Relaxed structures from a DFT study of a free-standing 1.81 nm thick (110) film of MoSi2 (I4/mmm); 8 atomic layers, with 5.6 N atoms/nm² adsorbed in an ordered layer on the top face

They can include metastable forms, forms that only their symmetry keeps from distorting, and reference structures, such as a clean host or a free molecule. Many lattices were held, and may come from another functional.

A film (8 Mo, 1 N and 16 Si atoms), relaxed in PBEsol:
25
Lattice="4.5187 0 0 2.2478 3.9199 0 0 0 30.9" pbc="T T F"
Si 1.096 0.639 7.548
Si 5.668 3.287 7.546
Mo 3.382 1.963 7.642
Mo 4.518 0.004 9.829
Si 2.269 1.32 9.78
Si 4.495 2.61 9.779
Si 1.119 0.655 12.052
Mo 3.382 1.966 12.063
Si 5.645 3.277 12.052
Mo 4.517 0.008 14.312
Si 2.264 1.321 14.308
Si 4.497 2.615 14.308
Si 1.111 0.657 16.566
Mo 3.379 1.971 16.564
Si 5.647 3.285 16.567
Mo 4.513 0.012 18.816
Si 2.257 1.323 18.819
Si 4.497 2.621 18.819
Si 1.127 0.671 21.091
Mo 3.376 1.974 21.06
Si 5.624 3.277 21.09
Si 2.284 1.345 23.329
Si 4.463 2.607 23.329
Mo 4.509 0.016 23.672
N 4.51 0.018 25.346

A film (8 Mo, 1 N and 16 Si atoms), relaxed in PBEsol:
25
Lattice="4.5187 0 0 2.2478 3.9199 0 0 0 30.9" pbc="T T F"
Si 1.076 0.626 7.574
Si 5.649 3.275 7.574
Mo 3.362 1.95 7.67
Si 2.25 1.306 9.807
Si 4.474 2.595 9.807
Mo 6.745 3.91 9.859
Si 1.098 0.639 12.078
Mo 3.362 1.95 12.095
Si 5.626 3.261 12.078
Si 2.245 1.303 14.333
Si 4.479 2.597 14.333
Mo 6.745 3.91 14.346
Si 1.095 0.637 16.589
Mo 3.362 1.95 16.599
Si 5.629 3.263 16.589
Si 2.246 1.302 18.843
Si 4.478 2.598 18.843
Mo 6.745 3.91 18.857
Si 1.098 0.639 21.11
Mo 3.362 1.95 21.11
Si 5.626 3.262 21.11
Si 2.346 1.203 23.345
Si 4.378 2.697 23.345
Mo 6.745 3.91 23.269
N 5.621 1.95 24.295

A film (8 Mo, 1 N and 16 Si atoms), relaxed in r2SCAN:
25
Lattice="4.5187 0 0 2.2478 3.9199 0 0 0 30.9" pbc="T T F"
Si 1.079 0.628 7.545
Si 5.645 3.272 7.545
Mo 3.362 1.95 7.63
Si 2.251 1.306 9.778
Si 4.474 2.594 9.778
Mo 6.745 3.91 9.826
Si 1.098 0.638 12.062
Mo 3.362 1.95 12.076
Si 5.627 3.262 12.062
Si 2.246 1.303 14.326
Si 4.478 2.597 14.326
Mo 6.745 3.91 14.34
Si 1.094 0.636 16.593
Mo 3.362 1.95 16.605
Si 5.63 3.264 16.593
Si 2.247 1.303 18.857
Si 4.477 2.598 18.857
Mo 6.745 3.91 18.874
Si 1.098 0.637 21.135
Mo 3.362 1.95 21.138
Si 5.626 3.264 21.135
Mo 6.745 3.91 23.303
Si 2.345 1.199 23.38
Si 4.379 2.701 23.38
N 5.621 1.95 24.31

A film (8 Mo, 1 N and 16 Si atoms), relaxed in PBEsol:
25
Lattice="4.5187 0 0 2.2478 3.9199 0 0 0 30.9" pbc="T T F"
Si 1.092 0.642 7.567
Si 5.661 3.289 7.567
Mo 3.376 1.966 7.656
Mo 4.51 0.008 9.843
Si 2.262 1.324 9.798
Si 4.487 2.613 9.798
Si 1.11 0.661 12.071
Mo 3.373 1.971 12.075
Si 5.635 3.282 12.071
Mo 4.507 0.013 14.323
Si 2.255 1.327 14.326
Si 4.488 2.621 14.326
Si 1.105 0.662 16.583
Mo 3.371 1.975 16.57
Si 5.637 3.288 16.583
Mo 4.506 0.016 18.82
Si 2.253 1.33 18.84
Si 4.487 2.624 18.84
Si 1.1 0.692 21.097
Mo 3.358 1.998 21.066
Si 5.614 3.307 21.097
Mo 2.294 3.835 23.24
Si 2.331 1.215 23.416
Si 4.548 2.499 23.416
N 3.101 2.441 24.512

A film (8 Mo, 1 N and 16 Si atoms), relaxed in r2SCAN:
25
Lattice="4.5187 0 0 2.2478 3.9199 0 0 0 30.9" pbc="T T F"
Si 1.087 0.657 7.541
Si 5.65 3.301 7.541
Mo 3.369 1.979 7.616
Mo 4.504 0.019 9.809
Si 2.256 1.335 9.772
Si 4.481 2.624 9.772
Si 1.105 0.669 12.057
Mo 3.368 1.98 12.054
Si 5.631 3.291 12.057
Mo 4.503 0.02 14.314
Si 2.251 1.333 14.322
Si 4.485 2.628 14.322
Si 1.102 0.669 16.59
Mo 3.367 1.981 16.576
Si 5.633 3.293 16.59
Mo 4.503 0.022 18.838
Si 2.247 1.333 18.858
Si 4.487 2.63 18.858
Si 1.097 0.667 21.129
Mo 3.367 1.982 21.096
Si 5.637 3.297 21.129
Mo 4.502 0.023 23.289
Si 2.24 1.33 23.395
Si 4.493 2.636 23.395
N 3.368 1.98 24.583
